Relaxed structures from a DFT study of a C dangling bond (backed by three Si) near the interface of SiO2 on the polar faces of 4H-SiC

They can include metastable forms and reference structures, such as a clean host or a free molecule. Learned potentials proposed many of the starting structures, and made any amorphous part.

A reaction's end (C91H10O64Si120), relaxed in r2SCAN:
285
Lattice="11.0972 0 0 -0.4268 11.089 0 -0.8096 0.6209 25.9901" pbc="T T T"
C 4.05 4.636 0.509
C 3.147 7.621 0.616
C 4.914 1.656 0.696
C 0.948 5.291 0.717
C 6.13 6.842 0.692
C 8.243 9.025 0.671
C 10.835 0.108 0.761
C 7.939 1.046 0.768
C 1.879 2.378 0.757
C 9.997 3.041 0.788
C 7.02 3.883 0.8
C 9.166 6.064 0.811
C 0.17 8.288 0.803
C 2.327 10.551 0.751
C 5.266 9.918 0.862
Si 3.616 2.911 1.24
Si 2.738 5.844 1.163
Si 5.721 5.121 1.304
Si 7.827 7.312 1.342
Si 4.843 8.089 1.321
Si 1.885 8.82 1.342
Si 7.043 10.338 1.321
Si 1.454 0.654 1.365
Si 6.572 2.18 1.386
Si 0.592 3.57 1.38
Si 8.724 4.313 1.394
Si -0.24 6.581 1.429
Si 9.964 9.496 1.368
Si 9.623 1.362 1.507
Si 3.982 11.107 1.465
C 2.733 5.847 3.125
C 3.6 2.907 3.179
C 5.712 5.114 3.206
C 7.857 7.321 3.229
C 4.861 8.09 3.21
C 1.891 8.808 3.235
C 7.022 10.312 3.221
C 1.455 0.67 3.257
C 9.588 1.388 3.341
C 6.579 2.155 3.266
C 0.605 3.609 3.263
C 8.723 4.358 3.268
C -0.236 6.572 3.286
C 9.981 9.521 3.255
C 4.001 11.056 3.313
Si 2.325 4.131 3.828
Si 4.432 6.347 3.822
Si 6.577 8.569 3.845
Si 6.154 0.437 3.891
Si 3.155 1.198 3.891
Si 0.198 1.897 3.924
Si 8.287 2.636 3.904
Si 5.29 3.392 3.86
Si 10.433 4.845 3.894
Si 7.424 5.595 3.858
Si 1.481 7.075 3.852
Si 9.567 7.804 3.886
Si 3.585 9.313 3.883
Si 0.604 10.029 3.88
Si 8.719 10.752 3.914
C 2.33 4.133 5.743
C 4.442 6.35 5.731
C 6.577 8.567 5.744
C 6.16 0.421 5.777
C 3.165 1.184 5.786
C 0.19 1.901 5.801
C 8.288 2.636 5.783
C 5.299 3.385 5.76
C 10.432 4.853 5.775
C 7.432 5.599 5.751
C 1.481 7.078 5.75
C 9.573 7.81 5.772
C 3.595 9.306 5.775
C 0.61 10.034 5.779
C 8.715 10.758 5.792
Si 1.466 0.673 6.418
Si 9.57 1.4 6.398
Si 6.576 2.144 6.393
Si 3.599 2.902 6.404
Si 0.629 3.633 6.389
Si 8.719 4.366 6.382
Si 5.718 5.117 6.369
Si 2.751 5.85 6.388
Si -0.227 6.582 6.377
Si 7.855 7.33 6.371
Si 4.873 8.07 6.383
Si 1.894 8.801 6.398
Si 10.001 9.534 6.408
Si 7.006 10.28 6.409
Si 4.023 11.032 6.405
C 7.856 7.338 8.248
C 1.469 0.675 8.306
C 9.57 1.397 8.27
C 6.575 2.134 8.275
C 3.606 2.894 8.301
C 0.637 3.634 8.269
C 8.724 4.364 8.26
C 5.72 5.119 8.254
C 2.752 5.849 8.289
C -0.22 6.588 8.255
C 4.88 8.069 8.277
C 1.899 8.803 8.289
C 10.005 9.54 8.292
C 7.008 10.284 8.3
C 4.027 11.027 8.3
Si 9.156 6.12 8.84
Si 7.868 0.924 8.929
Si 1.902 2.408 8.938
Si 10.033 3.113 8.864
Si 6.986 3.866 8.851
Si 4.027 4.617 8.931
Si 1.046 5.353 8.921
Si 6.158 6.838 8.902
Si 3.182 7.572 8.928
Si 0.191 8.306 8.914
Si 8.291 9.05 8.916
Si 5.302 9.79 8.934
Si 2.324 10.528 8.928
Si -0.672 11.271 8.923
Si 4.876 1.659 8.953
C 10.048 3.102 10.725
C 6.982 3.855 10.703
C 9.159 6.126 10.69
C 7.875 0.929 10.84
C 1.904 2.415 10.844
C 4.035 4.617 10.838
C 1.048 5.35 10.832
C 6.163 6.836 10.799
C 3.19 7.574 10.835
C 0.19 8.301 10.805
C 8.293 9.05 10.811
C 5.307 9.79 10.838
C 2.324 10.529 10.816
C -0.672 11.28 10.814
C 4.877 1.657 10.881
Si 8.729 4.361 11.12
Si 1.47 0.68 11.424
Si 5.768 5.099 11.406
Si -0.26 6.567 11.414
Si 7.879 7.305 11.406
Si 1.893 8.805 11.435
Si 10.011 9.548 11.414
Si 9.585 1.432 11.469
Si 6.603 2.17 11.466
Si 3.598 2.907 11.514
Si 0.601 3.629 11.471
Si 2.762 5.851 11.47
Si 4.899 8.066 11.478
Si 7.019 10.284 11.455
Si 4.019 11.004 11.491
C 8.739 4.344 12.844
C 1.48 0.681 13.281
C 5.815 5.086 13.286
C -0.285 6.54 13.317
C 7.9 7.277 13.304
C 1.878 8.802 13.31
C 10.016 9.564 13.284
C 7.023 10.284 13.342
C 9.587 1.46 13.449
C 6.62 2.181 13.4
C 0.566 3.634 13.425
C 2.784 5.866 13.377
C 4.92 8.061 13.421
C 4.021 10.985 13.411
C 3.584 2.925 13.478
Si 7.636 5.444 13.819
Si 8.356 2.885 13.903
Si 10.195 4.8 13.871
Si 4.556 6.305 13.941
Si 1.421 7.079 13.916
Si 9.596 7.821 13.869
Si 0.618 10.05 13.905
Si 8.73 10.785 13.947
Si 6.17 0.43 13.974
Si 3.167 1.15 13.978
Si 0.233 1.881 14.004
Si 5.349 3.417 13.98
Si 6.663 8.533 13.984
Si 3.558 9.223 14.044
Si 2.251 4.2 14.057
C 8.719 4.416 15.169
H 1.259 7.153 15.363
O 9.541 7.956 15.501
O 6.059 0.416 15.59
O 2.972 1.021 15.612
O 5.516 3.63 15.612
O 4.8 6.171 15.57
O 6.992 8.575 15.618
O 0.671 10.218 15.553
O 8.736 10.532 15.58
O 0.458 1.673 15.662
O 2.008 4.482 15.675
O 3.331 8.952 15.662
Si 1.544 0.546 16.242
Si 8.492 9.022 16.15
H 8.699 4.46 16.254
Si 5.2 4.922 16.537
H 10.459 1.817 17.004
Si 6.252 0.748 17.143
Si 2.416 5.139 17.108
O 2.457 6.755 17.104
Si 3.101 8.247 17.119
O 7.483 1.787 17.273
O 3.897 4.58 17.43
O 4.923 1.465 17.745
O 6.297 5.288 17.661
O 8.768 8.981 17.718
O 4.572 8.178 17.773
O 1.235 11.498 17.843
O 10.074 1.584 17.862
O 6.11 10.412 17.878
O 2.126 9.107 18.084
Si 8.661 2.171 18.314
O 1.515 4.582 18.329
O 8.746 3.791 18.478
Si 5.6 9.066 18.633
O 8.978 6.493 18.679
Si 8.409 7.992 18.941
O 6.797 8.063 19.049
Si 1.5 10.321 18.954
Si 4.592 2.22 19.143
O 3.029 2.6 19.263
Si 5.921 5.042 19.262
O 5.528 3.485 19.42
Si 8.742 5.083 19.458
Si 1.916 3.697 19.642
O 8.263 1.432 19.696
H 4.874 5.934 19.746
O 0.096 9.981 19.668
O 4.855 9.544 19.971
O 7.276 5.231 20.13
O 0.568 2.976 20.175
O 2.521 10.68 20.182
O 5 1.159 20.286
O 9.059 8.579 20.285
O 9.858 4.867 20.6
Si 4.078 10.763 20.665
Si -0.977 9.664 20.833
O 2.464 4.645 20.865
Si 8.748 1.174 21.204
Si -0.471 3.601 21.263
O 9.305 10.98 21.308
O 9.568 2.48 21.693
O 1.056 6.667 21.761
O 7.394 0.99 22.079
O -0.236 8.975 22.099
Si 1.684 5.222 22.172
O 4.576 10.675 22.212
O 0.439 4.193 22.482
Si 0.147 7.56 22.761
Si 5.696 11.609 22.947
O 9.904 6.717 23.161
O 2.573 5.447 23.495
O 5.307 1.651 23.731
O 8.768 4.439 24.112
O 1.022 7.746 24.113
O 3.777 7.903 24.187
O 6.678 8.212 24.205
O 2.186 9.955 24.215
O 6.328 10.74 24.174
O 2.705 1.488 24.322
O 9.674 1.996 24.299
O 4.103 3.637 24.303
O 5.143 5.915 24.331
O 8.791 10.294 24.342
O 0.013 11.324 24.341
Si 9.545 5.847 24.468
Si 3.71 5.133 24.612
Si 2.343 8.441 24.736
Si 4.138 2.11 24.779
Si 5.29 7.477 24.785
Si 7.358 9.628 24.78
H 4.861 9.361 24.855
Si 1.532 11.263 24.875
Si 9.633 11.617 24.884
H 5.027 11.002 25.005
Si 8.752 3.104 25.056
O -0.147 5.607 25.29
O 7.393 2.147 25.364
O 8.535 6.773 25.351
H 5.206 9.217 25.492
O 4.171 11.001 25.486
H 1.001 3.012 25.649
H 6.233 4.48 25.697
H -0.654 8.861 25.698

A reaction's end (C91H10O64Si120), relaxed in r2SCAN:
285
Lattice="11.0972 0 0 -0.4268 11.089 0 -0.8096 0.6209 25.9901" pbc="T T T"
C 4.063 4.63 0.506
C 4.936 1.63 0.643
C 3.172 7.621 0.63
C 7.963 1.038 0.734
C 0.972 5.298 0.727
C 6.161 6.859 0.71
C 8.278 9.024 0.702
C 10.853 0.108 0.761
C 1.888 2.378 0.756
C 10.014 3.048 0.782
C 7.035 3.886 0.778
C 9.184 6.063 0.819
C 0.185 8.285 0.801
C 5.306 9.812 0.781
C 2.32 10.556 0.755
Si 3.628 2.894 1.231
Si 2.755 5.847 1.17
Si 6.598 2.171 1.346
Si 5.739 5.123 1.296
Si 4.879 8.083 1.335
Si 1.897 8.815 1.343
Si 7.036 10.318 1.269
Si 1.462 0.658 1.376
Si 0.607 3.575 1.38
Si 8.739 4.313 1.391
Si -0.223 6.582 1.435
Si 7.858 7.318 1.358
Si 9.986 9.496 1.375
Si 4.036 11.039 1.359
Si 9.635 1.361 1.492
C 2.753 5.839 3.125
C 6.597 2.147 3.234
C 3.623 2.894 3.161
C 5.731 5.107 3.196
C 7.879 7.316 3.238
C 4.881 8.069 3.218
C 1.908 8.802 3.231
C 7.037 10.308 3.191
C 4.038 11.032 3.239
C 1.471 0.665 3.257
C 9.605 1.384 3.328
C 0.622 3.605 3.26
C 8.738 4.352 3.264
C -0.218 6.569 3.289
C 10.003 9.518 3.257
Si 5.313 3.383 3.842
Si 2.344 4.122 3.82
Si 4.451 6.337 3.824
Si 6.595 8.568 3.838
Si 6.174 0.426 3.86
Si 3.188 1.175 3.855
Si 0.213 1.892 3.918
Si 8.301 2.628 3.89
Si 10.449 4.84 3.891
Si 7.441 5.59 3.856
Si 1.5 7.068 3.851
Si 9.586 7.801 3.89
Si 3.609 9.304 3.865
Si 0.622 10.023 3.879
Si 8.729 10.748 3.897
C 5.317 3.378 5.744
C 2.347 4.122 5.733
C 7.446 5.593 5.747
C 4.458 6.34 5.729
C 1.498 7.071 5.748
C 6.594 8.563 5.738
C 6.174 0.414 5.754
C 3.188 1.17 5.759
C 0.205 1.894 5.794
C 8.301 2.628 5.771
C 10.447 4.847 5.771
C 9.589 7.805 5.772
C 3.611 9.301 5.76
C 0.626 10.027 5.774
C 8.728 10.752 5.779
Si 1.486 0.666 6.405
Si 9.583 1.393 6.388
Si 6.59 2.135 6.38
Si 3.617 2.89 6.388
Si 0.644 3.626 6.383
Si 8.732 4.358 6.375
Si 5.734 5.108 6.363
Si 2.767 5.841 6.384
Si -0.212 6.576 6.374
Si 7.869 7.325 6.366
Si 4.888 8.064 6.373
Si 1.912 8.796 6.391
Si 10.015 9.53 6.401
Si 7.019 10.275 6.397
Si 4.041 11.024 6.391
C 5.732 5.111 8.247
C 7.867 7.332 8.242
C 1.484 0.67 8.295
C 9.582 1.391 8.261
C 6.587 2.127 8.263
C 3.619 2.885 8.288
C 0.649 3.628 8.262
C 8.736 4.357 8.253
C 2.764 5.841 8.283
C -0.207 6.581 8.251
C 4.892 8.063 8.269
C 1.912 8.797 8.283
C 10.017 9.535 8.286
C 7.02 10.279 8.29
C 4.04 11.02 8.289
Si 6.998 3.858 8.843
Si 9.168 6.114 8.834
Si 7.88 0.918 8.921
Si 4.888 1.652 8.943
Si 1.915 2.401 8.929
Si 10.045 3.107 8.857
Si 4.039 4.608 8.922
Si 1.058 5.346 8.916
Si 6.169 6.831 8.894
Si 3.194 7.566 8.922
Si 0.203 8.301 8.908
Si 8.302 9.046 8.909
Si 5.314 9.784 8.926
Si 2.337 10.523 8.921
Si -0.659 11.266 8.914
C 10.057 3.096 10.719
C 6.991 3.85 10.694
C 9.168 6.12 10.684
C 7.884 0.923 10.832
C 1.913 2.41 10.836
C 4.044 4.61 10.831
C 1.057 5.343 10.827
C 6.172 6.83 10.792
C 3.199 7.568 10.829
C 0.199 8.296 10.799
C 8.301 9.046 10.805
C 5.315 9.784 10.832
C 2.333 10.525 10.81
C -0.662 11.275 10.806
C 4.886 1.651 10.872
Si 8.738 4.355 11.114
Si 1.478 0.676 11.419
Si 5.777 5.093 11.399
Si -0.252 6.562 11.409
Si 7.887 7.3 11.4
Si 1.902 8.8 11.429
Si 10.019 9.544 11.407
Si 7.026 10.28 11.45
Si 9.593 1.427 11.462
Si 6.612 2.165 11.457
Si 3.607 2.901 11.507
Si 0.61 3.622 11.466
Si 2.77 5.844 11.464
Si 4.907 8.061 11.473
Si 4.027 10.999 11.486
C 8.745 4.34 12.839
C 1.483 0.678 13.277
C 5.821 5.081 13.28
C -0.279 6.535 13.312
C 7.906 7.272 13.299
C 1.884 8.797 13.305
C 10.022 9.56 13.278
C 7.027 10.281 13.34
C 9.591 1.454 13.442
C 6.626 2.178 13.389
C 0.571 3.627 13.421
C 2.789 5.86 13.371
C 4.926 8.056 13.417
C 4.026 10.981 13.408
C 3.589 2.921 13.47
Si 7.642 5.439 13.814
Si 8.361 2.88 13.895
Si 10.201 4.794 13.867
Si 4.561 6.299 13.935
Si 1.427 7.074 13.911
Si 9.602 7.816 13.863
Si 0.624 10.046 13.899
Si 8.736 10.78 13.943
Si 6.175 0.431 13.97
Si 3.17 1.147 13.973
Si 0.232 1.875 14.006
Si 5.354 3.412 13.971
Si 6.669 8.528 13.979
Si 3.563 9.217 14.042
Si 2.254 4.196 14.054
C 8.724 4.407 15.164
H 1.267 7.148 15.358
O 9.546 7.951 15.494
O 0.678 10.214 15.547
O 6.06 0.45 15.586
O 2.966 1.028 15.606
O 5.518 3.618 15.603
O 4.801 6.162 15.565
O 6.997 8.569 15.614
O 8.742 10.526 15.577
O 0.438 1.662 15.668
O 2.003 4.48 15.671
O 3.334 8.945 15.661
Si 8.497 9.015 16.146
Si 1.54 0.547 16.236
H 8.703 4.448 16.25
Si 5.198 4.909 16.529
Si 6.234 0.764 17.145
H 10.403 1.747 17.101
Si 2.412 5.129 17.11
O 2.462 6.746 17.106
Si 3.089 8.245 17.119
O 7.451 1.808 17.317
O 3.892 4.561 17.418
O 6.296 5.275 17.651
O 8.773 8.967 17.713
O 4.891 1.441 17.764
O 4.558 8.191 17.786
O 6.119 10.417 17.85
O 1.233 11.503 17.837
O 10.013 1.52 17.958
O 2.1 9.102 18.074
O 1.508 4.577 18.332
Si 8.612 2.162 18.389
O 8.743 3.781 18.521
Si 5.61 9.082 18.609
O 8.969 6.487 18.704
Si 8.41 7.991 18.946
Si 1.488 10.322 18.947
O 6.794 8.072 19.041
Si 4.565 2.22 19.155
Si 5.896 5.039 19.249
O 3.002 2.6 19.284
O 5.512 3.479 19.408
Si 8.717 5.082 19.491
Si 1.889 3.702 19.66
H 4.834 5.923 19.701
O 0.076 10.018 19.66
O 8.157 1.461 19.779
O 4.884 9.577 19.959
O 7.239 5.239 20.133
O 0.53 2.994 20.193
O 2.523 10.667 20.168
O 4.977 1.176 20.314
O 9.056 8.593 20.284
O 9.81 4.872 20.653
Si 4.072 10.774 20.67
Si -0.997 9.699 20.826
O 2.442 4.648 20.877
H 4.346 7.865 20.913
Si 8.675 1.176 21.279
Si -0.501 3.607 21.301
O 9.258 10.994 21.309
O 3.881 7.351 21.579
O 9.53 2.481 21.731
O 1.005 6.686 21.75
O -0.229 9.038 22.089
O 7.357 0.934 22.213
Si 1.669 5.267 22.167
O 4.543 10.641 22.218
H 3.993 7.864 22.387
O 0.432 4.218 22.496
Si 0.188 7.639 22.759
Si 5.632 11.519 23.067
O 9.949 6.819 23.219
O 2.518 5.513 23.528
O 5.212 1.559 23.821
O 1.15 7.913 24.044
O 8.833 4.462 24.099
O 4.117 3.7 24.223
O 9.765 2.031 24.318
O 5.078 5.992 24.326
O 3.947 8.197 24.288
O 6.678 8.245 24.283
O 2.389 10.115 24.335
O 8.713 10.373 24.334
O 6.166 10.652 24.308
O 0.001 11.238 24.332
O 2.621 1.584 24.366
Si 9.585 5.882 24.475
Si 3.676 5.174 24.606
Si 4.077 2.204 24.747
Si 5.333 7.506 24.84
Si 2.435 8.561 24.776
Si 7.321 9.669 24.839
Si 1.5 11.32 24.903
Si 9.635 11.626 24.887
Si 8.798 3.123 25.044
O 7.443 2.142 25.324
O -0.098 5.668 25.287
O 8.538 6.759 25.361
H 0.997 3.012 25.651
H 6.256 4.495 25.673
H -0.644 8.858 25.695
H 4.464 10.443 25.679

A reaction's end (C91H10O64Si120), relaxed in r2SCAN:
285
Lattice="11.0972 0 0 -0.4268 11.089 0 -0.8096 0.6209 25.9901" pbc="T T T"
C 4.047 4.637 0.504
C 3.153 7.634 0.617
C 4.931 1.625 0.659
C 1.878 2.384 0.747
C 0.946 5.301 0.718
C 6.133 6.873 0.7
C 8.26 9.04 0.696
C 2.324 10.555 0.731
C 10.834 0.125 0.762
C 7.94 1.053 0.758
C 9.991 3.056 0.787
C 7.014 3.895 0.79
C 9.162 6.081 0.81
C 0.171 8.298 0.799
C 5.269 9.842 0.844
Si 3.62 2.897 1.224
Si 2.735 5.856 1.155
Si 5.718 5.135 1.297
Si 1.887 8.826 1.336
Si 7.028 10.339 1.29
Si 1.456 0.659 1.358
Si 6.576 2.182 1.372
Si 0.591 3.578 1.375
Si 8.72 4.327 1.391
Si -0.242 6.593 1.428
Si 7.832 7.331 1.35
Si 4.848 8.078 1.353
Si 9.973 9.511 1.372
Si 4.001 11.072 1.427
Si 9.62 1.373 1.502
C 2.734 5.848 3.119
C 3.606 2.903 3.163
C 5.713 5.119 3.2
C 7.859 7.327 3.234
C 4.86 8.076 3.232
C 1.892 8.812 3.23
C 7.013 10.314 3.203
C 1.458 0.672 3.25
C 9.587 1.393 3.336
C 6.579 2.158 3.253
C 0.605 3.611 3.258
C 8.722 4.364 3.264
C -0.235 6.578 3.284
C 9.985 9.528 3.256
C 4.008 11.051 3.286
Si 2.327 4.131 3.817
Si 4.431 6.343 3.83
Si 1.483 7.078 3.848
Si 6.576 8.573 3.845
Si 6.154 0.438 3.878
Si 3.162 1.193 3.875
Si 0.199 1.898 3.918
Si 8.286 2.64 3.897
Si 5.293 3.394 3.85
Si 10.434 4.849 3.889
Si 7.424 5.601 3.857
Si 9.569 7.81 3.886
Si 3.587 9.312 3.88
Si 0.607 10.033 3.878
Si 8.713 10.755 3.903
C 2.333 4.132 5.734
C 7.432 5.602 5.75
C 4.442 6.347 5.734
C 1.483 7.079 5.747
C 6.579 8.57 5.744
C 6.161 0.422 5.767
C 3.169 1.183 5.774
C 0.191 1.902 5.795
C 8.288 2.638 5.777
C 5.301 3.387 5.751
C 10.434 4.855 5.77
C 9.575 7.813 5.771
C 3.596 9.308 5.771
C 0.612 10.036 5.775
C 8.714 10.76 5.784
Si 1.47 0.675 6.412
Si 9.57 1.401 6.391
Si 6.577 2.145 6.386
Si 3.601 2.902 6.395
Si 0.631 3.634 6.383
Si 8.72 4.368 6.378
Si 5.72 5.117 6.368
Si 2.752 5.849 6.386
Si -0.225 6.584 6.374
Si 7.856 7.333 6.369
Si 4.874 8.071 6.38
Si 1.896 8.803 6.395
Si 10.002 9.537 6.403
Si 7.006 10.282 6.405
Si 4.025 11.033 6.399
C 7.858 7.339 8.245
C 1.472 0.676 8.301
C 9.572 1.398 8.265
C 6.577 2.135 8.269
C 3.608 2.894 8.294
C 0.639 3.635 8.264
C 8.727 4.365 8.256
C 5.722 5.119 8.252
C 2.753 5.849 8.286
C -0.218 6.589 8.252
C 4.881 8.07 8.274
C 1.901 8.803 8.286
C 10.006 9.542 8.289
C 7.01 10.286 8.295
C 4.029 11.028 8.295
Si 6.989 3.866 8.847
Si 9.159 6.121 8.837
Si 7.87 0.925 8.925
Si 4.878 1.66 8.948
Si 1.905 2.408 8.933
Si 10.035 3.113 8.859
Si 4.029 4.617 8.927
Si 1.048 5.353 8.918
Si 6.16 6.838 8.898
Si 3.183 7.573 8.925
Si 0.193 8.307 8.911
Si 8.293 9.052 8.913
Si 5.304 9.791 8.931
Si 2.326 10.529 8.925
Si -0.669 11.273 8.918
C 10.051 3.102 10.722
C 6.985 3.856 10.698
C 9.162 6.126 10.686
C 7.878 0.929 10.836
C 1.906 2.416 10.84
C 4.037 4.617 10.834
C 1.051 5.35 10.829
C 6.166 6.837 10.796
C 3.192 7.575 10.832
C 0.193 8.302 10.802
C 8.296 9.051 10.808
C 5.309 9.791 10.835
C 2.326 10.53 10.813
C -0.669 11.281 10.811
C 4.88 1.658 10.876
Si 8.732 4.361 11.117
Si 1.472 0.681 11.422
Si 5.771 5.099 11.402
Si -0.257 6.568 11.412
Si 7.882 7.306 11.403
Si 1.896 8.805 11.433
Si 10.014 9.549 11.411
Si 9.587 1.433 11.466
Si 6.606 2.171 11.462
Si 3.601 2.907 11.511
Si 0.604 3.629 11.469
Si 2.764 5.851 11.467
Si 4.902 8.067 11.475
Si 7.021 10.285 11.453
Si 4.021 11.004 11.488
C 8.742 4.344 12.841
C 1.482 0.682 13.28
C 5.819 5.085 13.282
C -0.281 6.54 13.315
C 7.904 7.277 13.3
C 1.882 8.802 13.31
C 10.02 9.565 13.282
C 7.026 10.284 13.341
C 9.589 1.459 13.448
C 6.624 2.182 13.394
C 0.569 3.633 13.424
C 2.787 5.866 13.374
C 4.924 8.061 13.418
C 4.023 10.986 13.408
C 3.587 2.925 13.474
Si 7.639 5.444 13.815
Si 8.359 2.885 13.9
Si 10.199 4.799 13.87
Si 4.559 6.305 13.936
Si 1.425 7.078 13.915
Si 9.6 7.821 13.865
Si 0.622 10.05 13.904
Si 8.733 10.784 13.947
Si 6.173 0.432 13.97
Si 3.17 1.151 13.977
Si 0.234 1.88 14.006
Si 5.352 3.417 13.975
Si 6.668 8.533 13.982
Si 3.564 9.223 14.044
Si 2.254 4.2 14.055
C 8.721 4.414 15.166
H 1.265 7.151 15.363
O 9.546 7.954 15.496
O 6.058 0.435 15.585
O 2.973 1.026 15.611
O 5.519 3.626 15.607
O 4.806 6.172 15.565
O 6.999 8.569 15.616
O 0.678 10.217 15.552
O 8.739 10.528 15.581
O 0.454 1.669 15.666
O 2.014 4.484 15.673
O 3.348 8.952 15.664
Si 1.547 0.546 16.242
Si 8.498 9.017 16.151
H 8.7 4.457 16.252
Si 5.208 4.922 16.53
H 10.445 1.782 17.038
Si 6.261 0.739 17.142
Si 2.424 5.14 17.106
O 2.473 6.756 17.104
Si 3.115 8.249 17.122
O 7.477 1.791 17.287
O 3.905 4.579 17.424
O 6.31 5.29 17.648
O 8.785 8.965 17.717
O 4.925 1.417 17.774
O 4.579 8.185 17.794
O 6.156 10.393 17.839
O 1.241 11.498 17.843
O 10.058 1.545 17.894
O 2.13 9.105 18.08
Si 8.65 2.153 18.341
O 1.521 4.586 18.327
O 8.755 3.773 18.497
Si 5.63 9.074 18.627
O 8.989 6.477 18.685
Si 8.43 7.98 18.945
Si 1.513 10.32 18.954
O 6.816 8.061 19.055
Si 4.595 2.215 19.15
Si 5.928 5.037 19.245
O 3.032 2.603 19.252
O 5.541 3.478 19.39
Si 8.746 5.07 19.469
Si 1.917 3.695 19.637
O 8.233 1.419 19.723
H 4.874 5.922 19.724
O 0.114 9.982 19.676
O 4.916 9.608 19.957
O 7.273 5.227 20.127
O 0.567 2.974 20.167
O 2.545 10.675 20.174
O 4.988 1.195 20.334
O 9.093 8.559 20.287
O 9.849 4.853 20.622
Si 4.094 10.78 20.674
Si -0.956 9.653 20.841
O 2.466 4.636 20.865
H 3.562 7.43 21.122
Si 8.742 1.149 21.225
Si -0.471 3.582 21.267
O 9.306 10.96 21.308
O 9.572 2.455 21.695
O 1.029 6.644 21.74
H 3.905 7.608 21.755
O 7.409 0.944 22.134
O -0.204 8.982 22.111
Si 1.675 5.214 22.165
O 4.573 10.668 22.225
O 0.444 4.171 22.484
Si 0.185 7.566 22.77
Si 5.687 11.587 22.987
O 9.923 6.756 23.18
O 2.561 5.46 23.49
O 5.304 1.647 23.742
O 8.748 4.477 24.115
O 1.119 7.707 24.092
O 2.049 9.975 24.132
O 6.254 10.712 24.237
O 2.712 1.503 24.308
O 9.654 2.041 24.3
O 4.126 3.668 24.284
O 5.076 5.988 24.319
O 3.884 8.163 24.252
O 6.624 8.283 24.283
O 8.754 10.353 24.345
O -0.014 11.412 24.33
Si 9.54 5.876 24.472
Si 3.686 5.148 24.612
Si 4.137 2.141 24.747
Si 2.372 8.521 24.737
Si 5.277 7.518 24.822
Si 7.346 9.67 24.83
H 4.868 10.509 24.883
Si 1.504 11.292 24.854
Si 9.611 11.665 24.887
Si 8.732 3.139 25.057
O -0.155 5.623 25.292
O 8.526 6.804 25.349
O 7.38 2.17 25.356
O 4.079 10.638 25.448
H 0.991 3.015 25.64
H 6.229 4.494 25.686
H -0.657 8.874 25.693
